Relaxed surfaces of BaMnCuAs2 (P4/nmm)

Miller indices refer to the conventional cell with roughly a = 4.2 Å, c = 13.0 Å. A slab's termination, or an adsorbate's site, needn't be the most stable one. Unless it was free, the lattice is the bulk crystal's, which may come from another functional.

A (103) slab (16 As, 8 Ba, 8 Cu and 8 Mn atoms), relaxed in r2SCAN:
40
Lattice="4.1796 0 0 0 17.8437 0 0 0 26.208" pbc="T T F"
Mn 1.045 15.555 8.11
Cu 3.135 6.646 8.331
As 1.045 13.061 8.385
As 1.045 7.758 8.543
As 3.135 4.253 8.553
Ba 3.135 10.408 8.632
As 3.135 16.696 8.787
Ba 1.045 1.716 8.915
Cu 1.045 5.359 9.097
Mn 3.135 14.171 9.359
Cu 3.135 3.737 10.941
Mn 1.045 12.778 10.907
As 1.045 10.266 11.358
Ba 3.135 7.413 11.463
As 3.135 1.376 11.555
As 1.045 4.745 11.602
Ba 1.045 16.599 11.769
As 3.135 13.806 11.934
Cu 1.045 2.428 12.303
Mn 3.135 11.298 12.388
Mn 1.045 9.702 13.825
Cu 3.135 0.728 13.911
As 1.045 7.194 14.279
Ba 3.135 4.401 14.444
As 3.135 16.255 14.612
As 1.045 1.78 14.658
Ba 1.045 13.587 14.751
As 3.135 10.733 14.855
Mn 3.135 8.222 15.307
Cu 1.045 17.262 15.273
Mn 1.045 6.828 16.854
Cu 3.135 15.64 17.117
Ba 3.135 1.439 17.298
As 1.045 4.303 17.426
Ba 1.045 10.591 17.581
As 3.135 13.241 17.67
As 1.045 16.745 17.661
As 3.135 7.938 17.829
Cu 1.045 14.352 17.883
Mn 3.135 5.444 18.102

A (001) slab (8 As, 4 Ba, 4 Cu and 4 Mn atoms), relaxed in r2SCAN with the first 6 atoms held:
20
Lattice="5.9108 0 0 0 5.9108 0 0 0 28.4955" pbc="T T F"
As 4.433 0 12.125
As 1.478 2.955 12.125
Ba 1.478 0 13.829
Ba 4.433 2.955 13.829
As 4.433 0 15.761
As 1.478 2.955 15.761
Ba 4.433 0 8.295
As 1.478 0 9.577
As 4.433 2.955 9.577
Cu 0.019 1.496 10.869
Cu 2.936 1.497 10.87
Cu 0.019 4.414 10.87
Cu 2.937 4.415 10.869
Mn 2.971 1.462 17.217
Mn 5.895 1.462 17.217
Mn 2.971 4.449 17.217
Mn 5.895 4.449 17.217
As 1.478 0 18.696
As 4.433 2.955 18.696
Ba 1.478 2.955 20.028

A (102) slab (12 As, 6 Ba, 6 Cu and 6 Mn atoms), relaxed in r2SCAN:
30
Lattice="4.1796 0 0 0 15.2004 0 0 0 25.9132" pbc="T T F"
As 3.135 2.641 8.006
Cu 1.045 3.37 8.584
Ba 1.045 0.048 8.818
Mn 1.045 11.162 8.812
As 3.135 12.416 9.261
As 1.045 8.778 9.559
Ba 3.135 6.19 10.14
Mn 3.135 10.041 10.323
Cu 3.135 2.404 10.485
As 1.045 3.645 10.901
As 3.135 0.208 11.529
Cu 1.045 1.432 11.967
Mn 1.045 8.892 12.099
Ba 1.045 12.854 12.177
As 3.135 10.112 12.919
As 1.045 6.495 13.004
Ba 3.135 3.754 13.747
Mn 3.135 7.715 13.825
Cu 3.135 15.176 13.957
As 1.045 1.199 14.395
As 3.135 12.962 15.023
Cu 1.045 14.204 15.438
Mn 1.045 6.567 15.601
Ba 1.045 10.417 15.783
As 3.135 7.829 16.364
As 1.045 4.192 16.662
Ba 3.135 1.359 17.106
Mn 3.135 5.445 17.112
Cu 3.135 13.238 17.339
As 1.045 13.967 17.917

A (203) slab (24 As, 12 Ba, 12 Cu and 12 Mn atoms), relaxed in r2SCAN:
60
Lattice="4.1796 0 0 0 28.3182 0 0 0 28.1587" pbc="T T F"
As 3.135 3.291 8.075
Cu 1.045 4.032 8.619
As 1.045 9.321 8.731
Ba 1.045 0.786 9.189
Mn 3.135 10.433 9.379
Ba 3.135 6.861 9.598
Mn 1.045 25.081 9.619
As 3.135 16.596 9.774
As 3.135 26.372 9.919
Cu 1.045 17.369 10.298
Cu 3.135 3.305 10.572
As 1.045 22.81 10.65
As 1.045 4.557 10.896
Ba 1.045 14.104 10.882
Mn 1.045 9.911 11.194
Mn 3.135 24.153 11.258
Ba 3.135 20.321 11.514
As 3.135 1.249 11.841
As 3.135 11.304 11.751
Cu 1.045 2.509 12.219
Cu 3.135 16.621 12.265
As 1.045 7.721 12.549
As 1.045 17.871 12.578
Ba 1.045 27.147 12.799
Mn 3.135 9.08 13.097
Mn 1.045 23.243 13.154
As 3.135 14.542 13.522
Ba 3.135 5.135 13.645
As 3.135 24.55 13.826
Cu 1.045 15.803 13.895
Cu 3.135 1.411 14.27
As 1.045 20.982 14.336
Ba 1.045 12.08 14.524
As 1.045 2.672 14.644
Mn 3.135 22.289 15.008
Mn 1.045 8.135 15.073
Ba 3.135 18.385 15.364
As 3.135 9.493 15.621
As 3.135 27.661 15.586
Cu 1.045 0.593 15.9
Cu 3.135 14.706 15.947
As 1.045 15.966 16.324
As 1.045 5.911 16.419
Ba 1.045 25.211 16.649
Mn 1.045 21.38 16.905
Mn 3.135 7.304 16.975
Ba 3.135 3.108 17.283
As 3.135 12.659 17.271
As 3.135 22.723 17.512
Cu 1.045 13.912 17.594
Cu 3.135 28.161 17.866
As 1.045 19.161 18.244
As 1.045 0.616 18.391
Mn 3.135 20.452 18.544
Ba 1.045 10.356 18.571
Mn 1.045 6.785 18.79
Ba 3.135 16.43 18.976
As 3.135 7.896 19.439
Cu 3.135 13.185 19.548
As 1.045 13.927 20.092
